Relaxed point defects in NaZr5N7 (Cmcm)

Each is one defect in a periodic cell, named by the atoms that it adds and removes. Nearby atoms may have rearranged, and its site needn't be the most stable one. Unless it was free, the lattice is the bulk crystal's, which may come from another functional.

Na in place of one Zr atom (N70Na11Zr49, charge -4, atomic moments summing to 0.7 μB), loosely relaxed in r2SCAN:
130
Lattice="-8.0423 -5.3624 0 8.0423 -5.3624 0 0 0 19.7958" pbc="T T T"
Zr 0 -10.7 0.003
Zr -1.601 -5.36 0.02
Zr 1.602 -5.36 0.018
N 0.001 -3.914 0.543
N -1.61 -9.297 0.588
N 1.613 -9.298 0.587
N -3.203 -3.946 0.579
N 3.208 -3.946 0.58
Zr -3.244 -7.898 1.572
Zr 3.247 -7.899 1.572
Zr 0.002 -7.818 1.61
Zr -1.597 -2.546 1.588
Zr 1.6 -2.549 1.585
N -1.684 -6.488 1.888
N 1.686 -6.489 1.885
N -4.833 -6.436 1.92
N 4.832 -6.436 1.918
N 0.001 -1.066 1.942
N -0.001 -9.074 3.205
Zr -6.418 -5.083 3.158
Na -0.001 -5.056 3.204
Zr 6.419 -5.084 3.157
Zr -3.122 -5.039 3.164
Zr 3.12 -5.037 3.164
N -4.828 -3.727 3.211
N 4.826 -3.729 3.21
N -1.77 -3.538 3.253
N 1.764 -3.539 3.253
Na -0.001 -2.407 4.841
Na -3.237 -2.323 4.932
Na 3.234 -2.323 4.933
Na -1.602 -7.774 4.953
Na 1.598 -7.772 4.954
N -6.417 -5.899 4.951
N -3.115 -5.917 4.958
N 3.113 -5.916 4.958
N 6.416 -5.899 4.951
N -0.003 -6.098 5.185
N 0 -9.092 6.68
Zr -3.205 -5.083 6.746
Zr 3.207 -5.083 6.746
N -4.824 -3.706 6.673
N -1.619 -3.687 6.694
N 1.62 -3.687 6.693
N 4.824 -3.706 6.673
Zr -6.429 -5.1 6.753
Zr 6.431 -5.099 6.753
Zr 0.001 -5.044 6.847
N -4.823 -6.424 7.94
N 4.823 -6.423 7.94
N 0 -1.064 7.948
N -1.622 -6.416 7.973
N 1.623 -6.416 7.973
Zr -3.215 -7.928 8.349
Zr 0.002 -7.924 8.324
Zr 3.218 -7.928 8.349
Zr -1.61 -2.558 8.367
Zr 1.613 -2.558 8.367
N -1.606 -9.266 9.269
N 1.607 -9.266 9.269
N -3.222 -3.901 9.283
N 0.001 -3.903 9.287
N 3.223 -3.901 9.283
Zr 0.001 -10.717 9.909
Zr -4.821 -5.359 9.913
Zr -1.612 -5.363 9.923
Zr 1.613 -5.364 9.923
Zr 4.823 -5.359 9.913
N -3.221 -6.812 10.57
N 0.001 -6.811 10.568
N 3.224 -6.812 10.57
N -1.608 -1.446 10.565
N 1.61 -1.446 10.565
Zr -1.606 -8.159 11.469
Zr 1.607 -8.159 11.468
Zr -3.219 -2.799 11.475
Zr 0 -2.8 11.476
Zr 3.22 -2.799 11.475
N 0.002 -9.664 11.888
N -4.825 -4.303 11.89
N -1.607 -4.299 11.901
N 1.61 -4.299 11.901
N 4.828 -4.303 11.891
Zr -6.432 -5.644 13.055
Zr -3.216 -5.649 13.056
Zr 0.002 -5.649 13.057
Zr 3.219 -5.648 13.056
Zr 6.436 -5.644 13.055
N -4.825 -7.03 13.155
N -1.607 -7.032 13.153
N 1.611 -7.032 13.153
N 4.829 -7.03 13.155
N 0.002 -1.665 13.154
Na -3.217 -8.397 14.821
Na 0.002 -8.397 14.824
Na 3.222 -8.397 14.82
N -6.43 -4.803 14.84
N -3.213 -4.809 14.843
N 0.002 -4.808 14.844
N 3.218 -4.809 14.843
N 6.435 -4.803 14.841
Na -1.606 -3.033 14.816
Na 1.611 -3.034 14.816
N -4.825 -7.027 16.526
N -1.604 -7.022 16.548
N 1.607 -7.022 16.548
N 4.828 -7.027 16.526
N 0.002 -1.657 16.526
Zr -6.434 -5.658 16.611
Zr -3.216 -5.658 16.612
Zr 3.218 -5.658 16.613
Zr 6.435 -5.659 16.611
Zr 0.001 -5.648 16.614
N 0 -9.622 17.797
N -4.823 -4.265 17.786
N -1.608 -4.27 17.787
N 1.609 -4.27 17.786
N 4.826 -4.264 17.786
Zr -1.615 -8.191 18.209
Zr 1.616 -8.193 18.208
Zr -3.211 -2.827 18.192
Zr 0.001 -2.825 18.2
Zr 3.212 -2.828 18.191
N -3.235 -6.797 19.125
N 3.234 -6.795 19.125
N -1.608 -1.406 19.102
N 1.609 -1.406 19.103
N 0.001 -6.797 19.166
Zr -4.83 -5.368 19.787
Zr 4.831 -5.369 19.787

Na in place of one Zr atom (N70Na11Zr49, charge -2, atomic moments summing to 0.7 μB), loosely relaxed in r2SCAN:
130
Lattice="-8.0423 -5.3624 0 8.0423 -5.3624 0 0 0 19.7958" pbc="T T T"
Zr 0 -10.703 0.002
Zr -1.6 -5.359 0.019
Zr 1.602 -5.359 0.019
N 0.001 -3.912 0.539
N -1.61 -9.299 0.592
N 1.613 -9.3 0.592
N -3.202 -3.947 0.584
N 3.207 -3.947 0.586
Zr -3.243 -7.894 1.564
Zr 3.247 -7.895 1.564
Zr 0.002 -7.818 1.599
Zr -1.597 -2.546 1.581
Zr 1.6 -2.548 1.579
N -1.682 -6.487 1.887
N 1.685 -6.488 1.885
N -4.834 -6.435 1.918
N 4.834 -6.435 1.917
N 0.001 -1.066 1.939
Zr -6.416 -5.074 3.132
Zr 6.417 -5.074 3.132
Zr -3.118 -5.029 3.141
Zr 3.117 -5.027 3.141
N -0.001 -9.07 3.203
Na -0.001 -5.067 3.206
N -4.827 -3.722 3.21
N 4.825 -3.724 3.208
N -1.765 -3.539 3.251
N 1.76 -3.539 3.251
Na 0 -2.398 4.77
Na -1.599 -7.771 4.878
Na 1.605 -7.776 4.882
N -6.413 -5.898 4.938
N -3.108 -5.918 4.949
N 3.107 -5.918 4.948
N 6.411 -5.898 4.938
Na -3.24 -2.317 4.865
Na 3.24 -2.316 4.866
N 0.006 -6.12 5.203
N 0 -9.108 6.69
Zr -6.426 -5.096 6.715
Zr -3.203 -5.076 6.711
Zr 3.203 -5.077 6.71
Zr 6.427 -5.095 6.715
N -4.824 -3.715 6.683
N -1.621 -3.691 6.705
N 1.621 -3.691 6.705
N 4.822 -3.715 6.684
Zr 0.001 -5.025 6.824
N -4.823 -6.453 7.946
N 4.824 -6.453 7.946
N -1.622 -6.441 7.977
N 1.624 -6.441 7.978
N 0 -1.095 7.954
Zr -3.215 -7.896 8.325
Zr 0.001 -7.886 8.285
Zr 3.217 -7.897 8.326
Zr -1.612 -2.522 8.346
Zr 1.614 -2.523 8.347
N -1.608 -9.288 9.296
N 1.612 -9.288 9.297
N -3.219 -3.925 9.312
N 0.002 -3.929 9.312
N 3.221 -3.925 9.312
Zr 0 -10.709 9.901
Zr -4.823 -5.355 9.911
Zr -1.613 -5.363 9.924
Zr 1.614 -5.364 9.924
Zr 4.824 -5.355 9.911
N -3.222 -6.788 10.543
N 0 -6.786 10.538
N 3.222 -6.788 10.544
N -1.61 -1.422 10.538
N 1.61 -1.422 10.538
Zr -1.607 -8.192 11.495
Zr 1.607 -8.192 11.495
Zr -3.219 -2.828 11.499
Zr 0 -2.825 11.497
Zr 3.219 -2.829 11.499
N 0.001 -9.63 11.88
N -4.827 -4.269 11.886
N -1.608 -4.265 11.895
N 1.609 -4.265 11.894
N 4.828 -4.269 11.886
N -4.825 -7.019 13.147
N -1.607 -7.02 13.143
N 1.61 -7.02 13.143
N 4.828 -7.019 13.147
Zr -6.433 -5.651 13.091
Zr -3.217 -5.653 13.091
Zr 0.001 -5.652 13.091
Zr 3.218 -5.653 13.091
Zr 6.434 -5.65 13.091
N 0.001 -1.655 13.145
Na -3.217 -8.402 14.889
Na 0.002 -8.404 14.897
Na 3.221 -8.402 14.89
N -6.431 -4.802 14.85
N -3.213 -4.807 14.852
N 0.002 -4.807 14.852
N 3.217 -4.807 14.852
N 6.435 -4.802 14.85
Na -1.607 -3.037 14.884
Na 1.61 -3.038 14.884
N -4.824 -7.032 16.527
N -1.604 -7.028 16.548
N 1.608 -7.028 16.548
N 4.828 -7.032 16.527
N 0.002 -1.662 16.525
Zr -6.434 -5.669 16.633
Zr -3.216 -5.668 16.633
Zr 0.001 -5.659 16.634
Zr 3.218 -5.667 16.634
Zr 6.435 -5.669 16.633
N 0 -9.627 17.798
N -4.823 -4.269 17.787
N -1.608 -4.275 17.785
N 1.609 -4.275 17.785
N 4.826 -4.268 17.788
Zr -1.614 -8.195 18.217
Zr 1.616 -8.197 18.215
Zr -3.21 -2.832 18.2
Zr 0.001 -2.831 18.206
Zr 3.212 -2.832 18.2
N -3.234 -6.798 19.12
N 3.233 -6.796 19.119
N -1.608 -1.406 19.097
N 1.609 -1.406 19.097
N 0.001 -6.796 19.16
Zr -4.829 -5.368 19.788
Zr 4.83 -5.37 19.788

Zr in place of one N atom (N69Na10Zr51, charge +1), loosely relaxed in r2SCAN:
130
Lattice="-8.0423 -5.3624 0 8.0423 -5.3624 0 0 0 19.7958" pbc="T T T"
N 0.002 -3.866 0.545
N -3.202 -3.875 0.641
N 3.209 -3.876 0.648
N -1.615 -9.264 0.723
N 1.621 -9.263 0.704
Zr 1.658 -2.546 1.349
Zr -0.007 -7.79 1.389
Zr -1.666 -2.539 1.351
Zr -3.21 -7.828 1.538
Zr 3.201 -7.814 1.559
N -1.574 -6.364 1.992
N 1.579 -6.369 1.996
N -4.811 -6.331 1.966
N 4.816 -6.34 1.965
N -0.001 -1.06 2.07
Zr -6.275 -5.005 3.006
Zr 6.273 -4.996 3.007
Zr -0.002 -5.13 3.163
Zr -3.167 -4.98 3.153
Zr 3.164 -4.969 3.16
N -1.487 -3.513 3.241
N 1.487 -3.513 3.246
N -4.815 -3.609 3.258
N 4.815 -3.605 3.259
Zr -0.006 -1.997 3.885
N -6.598 -6.012 4.794
N 6.591 -6.012 4.794
N -0.005 -5.924 4.942
N -3.235 -5.8 4.912
N 3.226 -5.8 4.913
Na -3.29 -2.29 4.984
Na 3.279 -2.29 4.993
Na -1.687 -7.605 5.119
Na 1.673 -7.603 5.129
Na 0.007 -2.261 6.195
N -0.001 -9.088 6.589
N -4.866 -3.695 6.621
N 4.864 -3.695 6.621
Zr -6.419 -5.065 6.721
Zr 6.418 -5.066 6.72
N -1.601 -3.694 6.718
N 1.601 -3.695 6.721
Zr -0.001 -5.126 6.783
Zr -3.214 -5.042 6.771
Zr 3.213 -5.043 6.774
N -4.831 -6.415 7.88
N -1.606 -6.436 7.874
N 1.606 -6.437 7.874
N 4.831 -6.415 7.881
N -0.001 -1.027 7.948
Zr 0.001 -7.955 8.328
Zr -3.196 -7.912 8.337
Zr 3.197 -7.914 8.338
Zr -1.658 -2.569 8.46
Zr 1.659 -2.569 8.463
N -1.605 -9.289 9.197
N 1.604 -9.29 9.196
N -3.231 -3.921 9.232
N 3.232 -3.921 9.233
N 0 -3.924 9.286
Zr 0 -10.723 9.893
Zr -4.816 -5.353 9.895
Zr -1.598 -5.371 9.911
Zr 1.598 -5.372 9.912
Zr 4.816 -5.352 9.895
N -3.216 -6.829 10.509
N 0.001 -6.835 10.505
N 3.217 -6.829 10.509
N -1.613 -1.464 10.531
N 1.615 -1.464 10.532
Zr -1.605 -8.165 11.45
Zr 1.605 -8.165 11.452
Zr -3.229 -2.797 11.469
Zr 0 -2.812 11.472
Zr 3.229 -2.797 11.47
N -4.827 -4.304 11.848
N 4.831 -4.304 11.848
N 0.002 -9.659 11.857
N -1.613 -4.308 11.858
N 1.616 -4.309 11.858
Zr -6.433 -5.642 13.032
Zr -3.212 -5.642 13.034
Zr 0.002 -5.649 13.03
Zr 3.216 -5.641 13.035
Zr 6.437 -5.641 13.033
N -4.819 -7.019 13.131
N -1.605 -7.026 13.117
N 1.611 -7.026 13.118
N 4.824 -7.02 13.131
N 0.002 -1.655 13.132
Na 0.007 -8.371 14.748
Na -3.205 -8.363 14.776
Na 3.222 -8.372 14.765
N -6.428 -4.772 14.813
N -3.205 -4.774 14.814
N 0.007 -4.775 14.805
N 3.218 -4.773 14.814
N 6.44 -4.772 14.816
Na -1.602 -2.998 14.768
Na 1.615 -2.994 14.776
N -4.825 -6.974 16.533
N -1.602 -6.989 16.545
N 4.837 -6.976 16.537
N 0.008 -1.608 16.533
N 1.611 -6.989 16.55
Zr -6.428 -5.589 16.577
Zr -3.214 -5.589 16.578
Zr 0.003 -5.604 16.557
Zr 3.22 -5.598 16.574
Zr 6.441 -5.595 16.578
N -1.603 -4.264 17.797
N 1.617 -4.26 17.801
N -4.819 -4.249 17.799
N 4.826 -4.248 17.807
N 0 -9.632 17.857
Zr -1.618 -8.119 18.185
Zr 1.627 -8.12 18.195
Zr -0.004 -2.77 18.162
Zr 3.235 -2.753 18.162
Zr -3.236 -2.749 18.173
N -3.212 -6.79 19.167
N -0.002 -6.845 19.209
N 3.215 -6.794 19.162
N -1.594 -1.412 19.178
N 1.607 -1.409 19.182
Zr -0.001 -10.641 19.739
Zr -1.61 -5.305 19.718
Zr 1.617 -5.304 19.712
Zr -4.822 -5.299 19.759
Zr 4.816 -5.292 19.753

Zr in place of one N atom (N69Na10Zr51, charge +3), loosely relaxed in r2SCAN:
130
Lattice="-8.0423 -5.3624 0 8.0423 -5.3624 0 0 0 19.7958" pbc="T T T"
N -1.63 -9.305 0.644
N 1.607 -9.311 0.65
N 0.008 -3.983 0.633
N 3.199 -3.938 0.634
N -3.212 -3.971 0.707
Zr -3.215 -7.96 1.525
Zr -0.024 -8.007 1.475
Zr 3.19 -7.933 1.505
Zr 1.645 -2.502 1.534
Zr -1.675 -2.434 1.459
N -1.624 -6.401 1.917
N 1.601 -6.408 1.911
N -4.825 -6.428 2.005
N 4.822 -6.44 1.987
N -0.009 -1.073 1.986
Zr 0.054 -5.059 2.354
Zr -3.24 -5.069 2.977
Zr 3.14 -5.087 3.149
Zr 6.405 -5.058 3.146
Zr -6.417 -5.034 3.12
N -0.01 -9.029 3.243
N 1.411 -3.752 3.248
N -4.773 -3.69 3.216
N -1.59 -3.647 3.232
N 4.761 -3.694 3.251
Na -1.676 -7.921 4.949
Na 1.696 -7.896 4.949
Na 4.68 -7.587 4.949
N 2.986 -5.908 4.949
N 6.412 -5.879 4.949
N -6.169 -5.778 4.949
N -2.462 -5.621 4.948
Zr -0.891 -4.36 4.95
Na 3.285 -2.359 4.949
Na 0.23 -1.899 4.947
N 1.411 -3.751 6.648
N 4.761 -3.694 6.647
N -0.011 -9.029 6.655
Zr 3.14 -5.087 6.748
N -4.774 -3.69 6.682
N -1.591 -3.647 6.666
Zr 6.405 -5.058 6.751
Zr -6.418 -5.034 6.777
Zr -3.24 -5.068 6.92
Zr 0.054 -5.058 7.541
N -4.825 -6.428 7.892
N 4.822 -6.44 7.911
N -0.01 -1.072 7.911
N -1.624 -6.4 7.981
N 1.6 -6.408 7.986
Zr -3.215 -7.96 8.372
Zr -0.024 -8.007 8.422
Zr 3.19 -7.933 8.392
Zr 1.644 -2.502 8.363
Zr -1.675 -2.434 8.438
N 1.607 -9.311 9.248
N -3.213 -3.97 9.19
N -1.63 -9.305 9.254
N 0.009 -3.984 9.265
N 3.199 -3.938 9.264
Zr -4.868 -5.363 9.947
Zr 4.832 -5.332 9.934
Zr -0.005 -0.01 9.92
Zr -1.687 -5.435 10.08
Zr 1.681 -5.411 10.098
N 3.215 -6.849 10.549
N -1.617 -1.514 10.502
N 1.598 -1.514 10.494
N -0.007 -6.853 10.594
N -3.23 -6.847 10.56
Zr -1.61 -8.218 11.535
Zr 1.588 -8.215 11.53
Zr -3.232 -2.811 11.501
Zr -0.002 -2.807 11.499
Zr 3.217 -2.812 11.491
N -0.006 -9.697 11.884
N -4.826 -4.323 11.861
N -1.615 -4.306 11.889
N 1.596 -4.306 11.906
N 4.818 -4.33 11.878
N -4.838 -7.041 13.148
Zr -6.444 -5.671 13.095
Zr -3.234 -5.665 13.097
Zr -0.008 -5.674 13.097
Zr 3.222 -5.663 13.1
Zr 6.429 -5.671 13.091
N 4.823 -7.051 13.15
N -1.624 -7.045 13.163
N 1.612 -7.044 13.158
N -0.005 -1.685 13.151
Na -3.217 -8.403 14.847
Na -0.007 -8.413 14.847
Na 3.21 -8.404 14.847
N -6.44 -4.803 14.847
N -3.232 -4.795 14.847
N -0.006 -4.804 14.847
N 3.223 -4.793 14.847
N 6.429 -4.812 14.847
Na -1.611 -3.052 14.847
Na 1.602 -3.051 14.847
N 4.823 -7.051 16.543
N -4.838 -7.041 16.545
N -1.624 -7.045 16.531
N 1.612 -7.045 16.535
N -0.005 -1.685 16.542
Zr -6.443 -5.67 16.599
Zr -3.234 -5.665 16.596
Zr -0.008 -5.674 16.597
Zr 3.222 -5.663 16.593
Zr 6.429 -5.671 16.602
N -0.006 -9.697 17.81
N -4.825 -4.323 17.832
N -1.615 -4.306 17.805
N 1.596 -4.306 17.788
N 4.818 -4.33 17.815
Zr -1.61 -8.218 18.159
Zr 1.589 -8.216 18.163
Zr -3.231 -2.81 18.193
Zr -0.002 -2.806 18.194
Zr 3.217 -2.811 18.202
N -0.007 -6.854 19.099
N -3.23 -6.847 19.134
N 3.214 -6.848 19.145
N -1.617 -1.514 19.191
N 1.598 -1.514 19.199
Zr -1.686 -5.435 19.615
Zr 1.68 -5.411 19.596
Zr -4.868 -5.363 19.746
Zr 4.833 -5.332 19.76
Zr -0.004 -0.01 19.773

Zr in place of one N atom (N69Na10Zr51, charge +5), loosely relaxed in r2SCAN:
130
Lattice="-8.0423 -5.3624 0 8.0423 -5.3624 0 0 0 19.7958" pbc="T T T"
N -0.049 -3.869 0.54
N -3.264 -3.889 0.644
N 3.162 -3.886 0.64
N -1.621 -9.28 0.825
N 1.52 -9.275 0.807
Zr -0.051 -7.714 1.289
Zr -1.714 -2.552 1.328
Zr 1.61 -2.557 1.342
Zr -3.244 -7.832 1.574
Zr 3.143 -7.833 1.581
N -1.618 -6.372 1.983
N 1.517 -6.375 1.989
N -4.845 -6.348 1.997
N 4.747 -6.346 1.996
N -0.055 -1.004 2.09
Zr -6.217 -5.112 2.991
Zr 6.109 -5.094 2.977
Zr -0.049 -5.13 3.168
Zr -3.167 -4.965 3.154
Zr 3.069 -4.973 3.172
N -1.524 -3.5 3.234
N 1.416 -3.504 3.245
N -4.855 -3.628 3.269
N 4.741 -3.616 3.261
Zr -0.075 -1.984 3.897
N -6.604 -6.033 4.797
N 6.563 -5.999 4.788
N 0.017 -5.953 4.933
N -3.22 -5.79 4.91
N 3.244 -5.801 4.916
Na -3.286 -2.297 5.009
Na 3.299 -2.291 4.985
Na 1.729 -7.6 5.142
Na -1.696 -7.589 5.159
Na 0.118 -2.278 6.179
N 0.044 -9.097 6.575
N -4.822 -3.7 6.625
N 4.91 -3.701 6.626
Zr -6.375 -5.059 6.699
Zr 6.459 -5.057 6.704
N -1.539 -3.694 6.709
N 1.649 -3.721 6.748
Zr 0.046 -5.12 6.756
Zr -3.168 -5.019 6.756
Zr 3.264 -5.032 6.763
N -1.557 -6.469 7.874
N 1.648 -6.476 7.881
N -4.783 -6.448 7.887
N 4.876 -6.448 7.886
N 0.049 -1.073 7.956
Zr -3.148 -7.881 8.322
Zr 0.048 -7.93 8.307
Zr 3.244 -7.884 8.324
Zr -1.606 -2.533 8.438
Zr 1.714 -2.537 8.46
N -1.554 -9.308 9.208
N 1.648 -9.308 9.208
N -3.178 -3.938 9.236
N 0.046 -3.948 9.307
N 3.278 -3.935 9.252
Zr -7.996 -5.372 9.901
Zr -4.767 -5.36 9.901
Zr -1.55 -5.378 9.909
Zr 1.644 -5.384 9.912
Zr 4.863 -5.361 9.903
N -3.17 -6.801 10.481
N 0.045 -6.808 10.477
N 3.262 -6.802 10.482
N -1.57 -1.435 10.504
N 1.663 -1.434 10.508
Zr -1.561 -8.2 11.465
Zr 1.651 -8.201 11.466
Zr -3.179 -2.831 11.483
Zr 0.045 -2.848 11.49
Zr 3.271 -2.833 11.487
N 0.045 -9.632 11.848
N -4.784 -4.277 11.84
N -1.57 -4.284 11.848
N 4.875 -4.277 11.843
N 1.66 -4.285 11.851
Zr 0.043 -5.662 13.037
N -4.774 -7.012 13.118
N -1.563 -7.02 13.102
N 1.654 -7.021 13.103
N 4.867 -7.013 13.116
Zr -6.391 -5.651 13.053
Zr 3.255 -5.651 13.051
Zr -3.17 -5.649 13.05
Zr 6.476 -5.648 13.054
N 0.045 -1.646 13.118
Na -3.202 -8.37 14.762
Na 0.013 -8.376 14.753
Na 3.23 -8.371 14.761
N -6.42 -4.763 14.816
N -3.199 -4.766 14.814
N 0.01 -4.758 14.789
N 3.221 -4.765 14.813
N 6.442 -4.763 14.818
Na -1.601 -2.992 14.781
Na 1.622 -2.993 14.78
N -4.876 -6.963 16.542
N -1.644 -6.98 16.542
N 1.559 -6.977 16.543
N 4.79 -6.961 16.544
Zr -0.041 -5.584 16.531
N -0.042 -1.597 16.536
Zr -6.48 -5.589 16.573
Zr -3.256 -5.594 16.566
Zr 3.176 -5.592 16.565
Zr 6.401 -5.589 16.575
N -4.878 -4.232 17.842
N -1.655 -4.25 17.791
N 1.563 -4.249 17.79
N 4.787 -4.231 17.843
N -0.047 -9.609 17.871
Zr -0.049 -2.781 18.144
Zr -1.675 -8.113 18.157
Zr 1.578 -8.114 18.159
Zr -3.28 -2.754 18.157
Zr 3.181 -2.751 18.159
N -3.275 -6.781 19.172
N -0.049 -6.827 19.219
N 3.176 -6.783 19.178
N -1.648 -1.396 19.194
N 1.55 -1.396 19.197
Zr -0.048 -10.65 19.746
Zr -4.837 -5.308 19.723
Zr -1.665 -5.269 19.708
Zr 1.568 -5.269 19.706
Zr 4.732 -5.31 19.72

Zr in place of one N atom (N69Na10Zr51, charge -1), loosely relaxed in r2SCAN:
130
Lattice="-8.0423 -5.3624 0 8.0423 -5.3624 0 0 0 19.7958" pbc="T T T"
Zr -0.005 -10.645 0.276
N -1.685 -9.179 0.576
N 1.69 -9.179 0.579
N -3.228 -3.884 0.621
N -0.002 -3.886 0.554
N 3.226 -3.881 0.618
Zr -1.703 -2.562 1.305
Zr 1.709 -2.559 1.304
Zr -0.002 -7.866 1.465
Zr -3.222 -7.826 1.5
Zr 3.222 -7.822 1.503
N -4.723 -6.284 1.962
N -1.552 -6.343 1.981
N 1.551 -6.344 1.984
N 4.716 -6.282 1.965
N -0.001 -9.863 2.568
Zr 0 -5.055 3.126
Zr -6.083 -5.024 3.105
Zr -3.098 -4.981 3.104
Zr 3.099 -4.983 3.108
Zr 6.083 -5.031 3.107
N -1.453 -3.435 3.233
N 1.45 -3.432 3.238
N -4.712 -3.53 3.266
N 4.712 -3.532 3.262
Zr 0.002 -1.751 3.619
N -6.564 -6.041 4.852
N 6.563 -6.047 4.855
N 0 -5.935 4.903
N -3.256 -5.792 4.884
N 3.255 -5.793 4.886
Na -3.258 -2.336 4.934
Na 3.256 -2.334 4.93
Na -1.719 -7.601 5.111
Na 1.719 -7.6 5.114
Na 0.002 -2.365 5.977
N 0.001 -9.112 6.586
N -4.868 -3.724 6.62
N 4.869 -3.724 6.62
Zr -6.43 -5.117 6.718
Zr -3.225 -5.076 6.748
Zr 6.432 -5.117 6.719
N -1.599 -3.748 6.718
N 1.601 -3.748 6.718
Zr 0.001 -5.174 6.751
Zr 3.227 -5.075 6.751
N -1.605 -6.477 7.866
N 1.607 -6.477 7.865
N -4.828 -6.45 7.882
N 4.83 -6.45 7.883
N 0.001 -1.099 7.89
Zr 0.002 -7.989 8.318
Zr -3.201 -7.948 8.329
Zr 3.204 -7.948 8.329
Zr -1.639 -2.607 8.421
Zr 1.642 -2.606 8.421
N -1.6 -9.324 9.201
N 1.602 -9.324 9.201
N -3.232 -3.952 9.23
N 3.234 -3.952 9.229
N 0.001 -3.956 9.281
Zr -4.818 -5.386 9.89
Zr -1.6 -5.4 9.9
Zr 1.602 -5.4 9.9
Zr 4.82 -5.386 9.89
Zr 0.001 -0.035 9.89
N -3.215 -6.859 10.505
N 0.002 -6.86 10.502
N 3.218 -6.859 10.505
N -1.607 -1.494 10.521
N 1.611 -1.494 10.521
Zr -1.606 -8.192 11.449
Zr 1.608 -8.192 11.448
Zr -3.224 -2.826 11.463
Zr 0.001 -2.836 11.467
Zr 3.225 -2.826 11.463
N 0.002 -9.695 11.845
N -4.827 -4.33 11.848
N -1.612 -4.339 11.85
N 1.616 -4.339 11.849
N 4.831 -4.33 11.848
Zr -3.212 -5.664 13.045
Zr 0.002 -5.674 13.034
Zr 3.216 -5.665 13.044
N -1.605 -7.057 13.117
N 1.61 -7.057 13.117
N -4.821 -7.048 13.125
N 4.827 -7.048 13.125
Zr -6.433 -5.662 13.052
Zr 6.437 -5.663 13.051
N 0.003 -1.684 13.131
Na -3.211 -8.396 14.815
Na 0.003 -8.389 14.806
Na 3.216 -8.397 14.814
N -6.438 -4.805 14.829
N -3.205 -4.805 14.815
N 0.004 -4.802 14.798
N 3.211 -4.806 14.815
N 6.444 -4.805 14.828
Na -1.604 -3.018 14.817
Na 1.61 -3.016 14.818
N -4.833 -6.985 16.525
N 4.838 -6.985 16.526
N -1.595 -6.997 16.557
N 1.599 -6.996 16.56
Zr -6.445 -5.607 16.622
Zr -3.206 -5.623 16.6
Zr 0 -5.615 16.574
Zr 3.209 -5.625 16.598
Zr 6.449 -5.609 16.619
N 0.002 -1.626 16.552
N -4.811 -4.255 17.78
N -1.6 -4.259 17.794
N 1.602 -4.258 17.794
N 4.812 -4.254 17.78
N 0.002 -9.657 17.894
Zr -1.593 -8.172 18.22
Zr 1.598 -8.168 18.226
Zr -3.241 -2.759 18.167
Zr 0.001 -2.765 18.216
Zr 3.241 -2.762 18.163
N -3.223 -6.78 19.125
N 3.225 -6.78 19.126
N -0.003 -6.857 19.235
N -1.602 -1.406 19.201
N 1.606 -1.406 19.197
Zr -4.814 -5.281 19.743
Zr -1.598 -5.329 19.723
Zr 1.603 -5.326 19.725
Zr 4.812 -5.284 19.741
